Relaxed crystal structures

Ca2Pd7ZnP3 (I-4m2), relaxed in r2SCAN:
{"group": "I-4m2", "cell": {"a": 4.089, "c": 25.966}, "sites": [["Ca", "4e", 0, 0, 0.337], ["Pd", "2a", 0, 0, 0], ["Pd", "4e", 0, 0, 0.2092], ["Pd", "4f", 0, 0.5, 0.0704], ["Pd", "4f", 0, 0.5, 0.5714], ["Zn", "2b", 0, 0, 0.5], ["P", "2c", 0, 0.5, 0.25], ["P", "4e", 0, 0, 0.1198]]}

Mo6ZnP (Pm-3), relaxed in r2SCAN:
{"group": "Pm-3", "cell": {"a": 4.884}, "sites": [["Zn", "1a", 0, 0, 0], ["P", "1b", 0.5, 0.5, 0.5], ["Mo", "6f", 0.2523, 0, 0.5]]}

CaRh2ZnP (P4/nmm), relaxed in r2SCAN:
{"group": "P4/nmm", "origin": 2, "cell": {"a": 3.976, "c": 10.403}, "sites": [["Ca", "2c", 0.25, 0.25, 0.7491], ["Rh", "2a", 0.75, 0.25, 0], ["Rh", "2c", 0.25, 0.25, 0.3437], ["Zn", "2b", 0.75, 0.25, 0.5], ["P", "2c", 0.25, 0.25, 0.1265]]}

LaRu2ZnP (P4/nmm), relaxed in r2SCAN:
{"group": "P4/nmm", "origin": 2, "cell": {"a": 4.074, "c": 10.432}, "sites": [["La", "2c", 0.25, 0.25, 0.7428], ["Ru", "2a", 0.75, 0.25, 0], ["Ru", "2c", 0.25, 0.25, 0.339], ["Zn", "2b", 0.75, 0.25, 0.5], ["P", "2c", 0.25, 0.25, 0.1123]]}

La3Ru2Zn2P (I4/mmm), relaxed in PBEsol:
{"group": "I4/mmm", "cell": {"a": 4.039, "c": 21.368}, "sites": [["P", "2a", 0, 0, 0], ["La", "2b", 0, 0, 0.5], ["La", "4e", 0, 0, 0.1373], ["Ru", "4e", 0, 0, 0.3303], ["Zn", "4d", 0, 0.5, 0.25]]}

Li6Zn2P (P-3m1), relaxed in r2SCAN:
{"group": "P-3m1", "cell": {"a": 4.271, "c": 7.943}, "sites": [["P", "1a", 0, 0, 0], ["Li", "2d", "1/3", "2/3", 0.1189], ["Li", "2d", "1/3", "2/3", 0.8043], ["Li", "2c", 0, 0, 0.3325], ["Zn", "2d", "1/3", "2/3", 0.4733]]}

Li7ZnP (P3m1), relaxed in r2SCAN:
{"group": "P3m1", "cell": {"a": 4.302, "c": 8.263}, "sites": [["P", "1a", 0, 0, 0], ["Li", "1b", "1/3", "2/3", 0.1159], ["Li", "1c", "2/3", "1/3", 0.2027], ["Li", "1a", 0, 0, 0.3193], ["Zn", "1b", "1/3", "2/3", 0.4653], ["Li", "1c", "2/3", "1/3", 0.534], ["Li", "1a", 0, 0, 0.6781], ["Li", "1b", "1/3", "2/3", 0.8088], ["Li", "1c", "2/3", "1/3", 0.9008]]}

Li6MgZnP (P3m1), relaxed in r2SCAN:
{"group": "P3m1", "cell": {"a": 4.412, "c": 8.265}, "sites": [["P", "1a", 0, 0, 0], ["Li", "1b", "1/3", "2/3", 0.1135], ["Li", "1c", "2/3", "1/3", 0.1982], ["Li", "1a", 0, 0, 0.3216], ["Zn", "1b", "1/3", "2/3", 0.4537], ["Mg", "1c", "2/3", "1/3", 0.535], ["Li", "1a", 0, 0, 0.6851], ["Li", "1b", "1/3", "2/3", 0.7963], ["Li", "1c", "2/3", "1/3", 0.8997]]}

Li24MgZn7P4 (P3m1), relaxed in r2SCAN:
{"group": "P3m1", "cell": {"a": 8.609, "c": 8.023}, "sites": [["P", "1a", 0, 0, 0], ["P", "3d", 0.5006, 0.4994, 0.0022], ["Li", "1c", "2/3", "1/3", 0.1258], ["Li", "3d", 0.167, 0.833, 0.1177], ["Li", "1b", "1/3", "2/3", 0.189], ["Li", "3d", 0.8347, 0.1653, 0.2005], ["Li", "1a", 0, 0, 0.3272], ["Li", "3d", 0.5024, 0.4976, 0.3328], ["Zn", "1c", "2/3", "1/3", 0.4807], ["Zn", "3d", 0.1591, 0.8409, 0.4687], ["Mg", "1b", "1/3", "2/3", 0.531], ["Zn", "3d", 0.8326, 0.1674, 0.5298], ["Li", "1a", 0, 0, 0.6668], ["Li", "3d", 0.5072, 0.4928, 0.6744], ["Li", "1c", "2/3", "1/3", 0.8163], ["Li", "3d", 0.1668, 0.8332, 0.8009], ["Li", "1b", "1/3", "2/3", 0.8922], ["Li", "3d", 0.8342, 0.1658, 0.8861]]}

Li24BeZn7P4 (P3m1), relaxed in r2SCAN:
{"group": "P3m1", "cell": {"a": 8.477, "c": 7.927}, "sites": [["P", "1a", 0, 0, 0], ["P", "3d", 0.4998, 0.5002, -0.0013], ["Li", "1c", "2/3", "1/3", 0.1143], ["Li", "3d", 0.1669, 0.8331, 0.1201], ["Li", "1b", "1/3", "2/3", 0.1984], ["Li", "3d", 0.8328, 0.1672, 0.1927], ["Li", "1a", 0, 0, 0.3359], ["Li", "3d", 0.4993, 0.5007, 0.3313], ["Zn", "1c", "2/3", "1/3", 0.4695], ["Zn", "3d", 0.174, 0.826, 0.4766], ["Be", "1b", "1/3", "2/3", 0.5178], ["Zn", "3d", 0.8346, 0.1654, 0.5249], ["Li", "1a", 0, 0, 0.6676], ["Li", "3d", 0.4966, 0.5034, 0.6644], ["Li", "1c", "2/3", "1/3", 0.7991], ["Li", "3d", 0.166, 0.834, 0.8073], ["Li", "1b", "1/3", "2/3", 0.8775], ["Li", "3d", 0.8327, 0.1673, 0.8798]]}

Li18BeZn5P3 (P31m), relaxed in PBEsol:
{"group": "P31m", "cell": {"a": 7.291, "c": 7.851}, "sites": [["P", "3c", 0.3348, 0, 0], ["Li", "3c", 0.6691, 0, 0.121], ["Li", "1a", 0, 0, 0.2076], ["Li", "2b", "1/3", "2/3", 0.1893], ["Li", "3c", 0.3393, 0, 0.3334], ["Zn", "3c", 0.6826, 0, 0.476], ["Be", "1a", 0, 0, 0.5246], ["Zn", "2b", "1/3", "2/3", 0.5238], ["Li", "3c", 0.3292, 0, 0.6661], ["Li", "3c", 0.6656, 0, 0.8065], ["Li", "1a", 0, 0, 0.8815], ["Li", "2b", "1/3", "2/3", 0.8771]]}

Li7Zn2P (R3m), relaxed in PBEsol:
{"group": "R3m", "cell": {"a": 4.293, "c": 26.486}, "sites": [["P", "3a", 0, 0, 0], ["Li", "3a", 0, 0, 0.0968], ["Li", "3a", 0, 0, 0.1919], ["Li", "3a", 0, 0, 0.3085], ["Li", "3a", 0, 0, 0.4052], ["Zn", "3a", 0, 0, 0.5013], ["Li", "3a", 0, 0, 0.6048], ["Li", "3a", 0, 0, 0.7], ["Zn", "3a", 0, 0, 0.8059], ["Li", "3a", 0, 0, 0.9042]]}

Li24NiZn7P4 (P3m1), relaxed in PBEsol:
{"group": "P3m1", "cell": {"a": 8.414, "c": 7.929}, "sites": [["P", "1a", 0, 0, 0], ["P", "3d", 0.5005, 0.4995, -0.0027], ["Li", "1c", "2/3", "1/3", 0.1085], ["Li", "3d", 0.1674, 0.8326, 0.1121], ["Li", "1b", "1/3", "2/3", 0.2013], ["Li", "3d", 0.8328, 0.1672, 0.1939], ["Li", "1a", 0, 0, 0.331], ["Li", "3d", 0.4998, 0.5002, 0.3268], ["Zn", "1c", "2/3", "1/3", 0.4607], ["Zn", "3d", 0.1731, 0.8269, 0.4665], ["Ni", "1b", "1/3", "2/3", 0.523], ["Zn", "3d", 0.8341, 0.1659, 0.5299], ["Li", "1a", 0, 0, 0.6716], ["Li", "3d", 0.4967, 0.5033, 0.6662], ["Li", "1c", "2/3", "1/3", 0.7944], ["Li", "3d", 0.168, 0.832, 0.7982], ["Li", "1b", "1/3", "2/3", 0.8763], ["Li", "3d", 0.8333, 0.1667, 0.8828]]}

Li24CuZn7P4 (P3m1), relaxed in PBEsol:
{"group": "P3m1", "cell": {"a": 8.446, "c": 7.907}, "sites": [["P", "1a", 0, 0, 0], ["P", "3d", 0.5001, 0.4999, -0.0009], ["Li", "1c", "2/3", "1/3", 0.112], ["Li", "3d", 0.1669, 0.8331, 0.116], ["Li", "1b", "1/3", "2/3", 0.1999], ["Li", "3d", 0.8326, 0.1674, 0.1968], ["Li", "1a", 0, 0, 0.3306], ["Li", "3d", 0.4996, 0.5004, 0.3299], ["Zn", "1c", "2/3", "1/3", 0.4655], ["Zn", "3d", 0.1695, 0.8305, 0.4696], ["Cu", "1b", "1/3", "2/3", 0.5275], ["Zn", "3d", 0.8335, 0.1665, 0.5307], ["Li", "1a", 0, 0, 0.6703], ["Li", "3d", 0.4976, 0.5024, 0.6673], ["Li", "1c", "2/3", "1/3", 0.7969], ["Li", "3d", 0.167, 0.833, 0.8024], ["Li", "1b", "1/3", "2/3", 0.8794], ["Li", "3d", 0.8331, 0.1669, 0.883]]}

Li24CuZn7P4 (P3m1), relaxed in r2SCAN:
{"group": "P3m1", "cell": {"a": 8.498, "c": 7.966}, "sites": [["P", "1a", 0, 0, 0], ["P", "3d", 0.5001, 0.4999, -0.0009], ["Li", "1c", "2/3", "1/3", 0.113], ["Li", "3d", 0.1669, 0.8331, 0.1169], ["Li", "1b", "1/3", "2/3", 0.1993], ["Li", "3d", 0.8325, 0.1675, 0.1947], ["Li", "1a", 0, 0, 0.3312], ["Li", "3d", 0.4998, 0.5002, 0.3308], ["Zn", "1c", "2/3", "1/3", 0.4688], ["Zn", "3d", 0.1696, 0.8304, 0.4724], ["Cu", "1b", "1/3", "2/3", 0.5254], ["Zn", "3d", 0.8336, 0.1664, 0.5277], ["Li", "1a", 0, 0, 0.6696], ["Li", "3d", 0.4978, 0.5022, 0.6666], ["Li", "1c", "2/3", "1/3", 0.7992], ["Li", "3d", 0.1671, 0.8329, 0.8043], ["Li", "1b", "1/3", "2/3", 0.8795], ["Li", "3d", 0.8331, 0.1669, 0.882]]}
